Relaxed structures: InAs/In0.6875Al0.0625Ga0.25As on In0.75Al0.25As(001)

Each layer is strained to the substrate's lattice, and an alloy is one quasirandom cell.

Bulk In0.6875Al0.0625Ga0.25As, strained in its (001) plane (1 Al, 16 As, 4 Ga and 11 In atoms), relaxed in r2SCAN+rVV10:
32
Lattice="8.4584 0 0 0 8.4584 0 0 0 11.8388" pbc="T T T"
In 4.247 0.024 0.718
In 8.44 0.023 0.72
Al 4.247 4.215 0.697
Ga 8.437 4.214 0.696
As 2.114 4.211 2.013
As 6.341 4.229 2.042
As 2.114 0.004 2.249
As 6.343 8.457 2.28
In 2.113 2.187 3.692
In 6.345 2.193 3.699
In 2.113 6.259 3.698
In 6.345 6.263 3.705
As 0.001 2.219 5.241
As 4.228 2.219 5.24
As 4.24 6.235 5.269
As 8.448 6.235 5.27
In 4.251 0.015 6.694
In 8.438 0.015 6.694
Ga 4.245 4.209 6.675
Ga 8.443 4.209 6.676
As 2.115 4.224 7.974
As 6.343 4.141 8.059
As 2.115 8.455 8.197
As 6.346 0.103 8.282
In 2.117 2.186 9.621
Ga 6.344 2.192 9.617
In 2.116 6.266 9.619
In 6.342 6.281 9.618
As 4.328 2.227 11.073
As 8.363 2.223 11.071
As 4.229 6.242 11.163
As 8.457 6.244 11.159

A superlattice of the two layers (2 Al, 48 As, 5 Ga and 41 In atoms), relaxed in r2SCAN:
96
Lattice="8.4584 0 0 0 8.4584 0 0 0 36.3776" pbc="T T T"
In 0.005 8.452 0.804
In 4.223 8.451 0.802
In 0.005 4.234 0.852
In 4.223 4.233 0.851
As 2.114 4.231 2.4
As 6.343 4.232 2.388
As 2.115 8.456 2.365
As 6.343 8.453 2.354
In 2.114 2.105 3.927
In 6.344 2.105 3.918
In 2.114 6.353 3.931
In 6.343 6.352 3.925
As 4.232 2.112 5.473
As 8.456 2.112 5.473
As 4.231 6.346 5.477
As 8.457 6.346 5.477
In 4.23 0.001 7.024
In 8.457 0.001 7.024
In 4.23 4.228 7.023
In 8.457 4.228 7.023
As 2.114 0 8.569
As 6.344 0 8.571
As 2.114 4.229 8.576
As 6.344 4.229 8.578
In 2.114 2.109 10.122
In 6.344 2.109 10.123
In 2.114 6.349 10.122
In 6.344 6.349 10.123
As 0 2.1 11.672
As 4.229 2.1 11.672
As 0 6.358 11.673
As 4.229 6.358 11.673
In -0.001 0 13.247
In 4.23 0 13.248
In -0.001 4.228 13.196
In 4.23 4.228 13.195
As 2.115 4.228 14.732
As 6.343 4.227 14.736
As 2.114 0 14.807
As 6.344 0.001 14.81
In 2.116 2.147 16.318
In 6.343 2.147 16.326
In 2.116 6.31 16.315
In 6.343 6.31 16.318
As 0.004 2.199 17.878
As 4.225 2.203 17.882
As 0.002 6.258 17.869
As 4.227 6.254 17.872
Ga 0.004 4.234 19.272
Al 4.225 4.233 19.27
In 0.005 8.454 19.336
In 4.225 8.454 19.333
As 2.117 4.242 20.616
As 6.341 4.232 20.596
As 2.115 8.442 20.881
As 6.344 8.452 20.862
In 2.114 2.197 22.273
In 6.345 2.199 22.266
In 2.114 6.254 22.329
In 6.345 6.254 22.283
As 4.233 2.222 23.817
As 8.455 2.222 23.818
As 4.254 6.234 23.866
As 8.435 6.234 23.867
In 4.255 0.021 25.28
In 8.434 0.021 25.28
Ga 4.249 4.205 25.259
Ga 8.439 4.205 25.262
As 6.343 4.139 26.641
As 2.116 4.222 26.55
As 2.115 8.455 26.781
As 6.346 0.106 26.871
In 2.118 2.19 28.201
Ga 6.343 2.2 28.198
In 2.116 6.259 28.2
In 6.341 6.277 28.198
As 4.33 2.241 29.649
As 8.361 2.235 29.644
As 4.23 6.231 29.744
As 8.456 6.234 29.738
In 4.251 0.03 31.106
In 8.435 0.028 31.108
Al 4.25 4.212 31.133
Ga 8.433 4.211 31.129
As 2.114 4.197 32.447
As 6.34 4.225 32.497
As 2.114 0.019 32.612
As 6.343 0.003 32.663
In 2.113 2.156 34.114
In 6.345 2.161 34.131
In 2.113 6.293 34.065
In 6.345 6.296 34.122
As 0.016 6.319 35.646
As 4.213 6.319 35.645
As 0.005 2.136 35.668
As 4.223 2.137 35.666
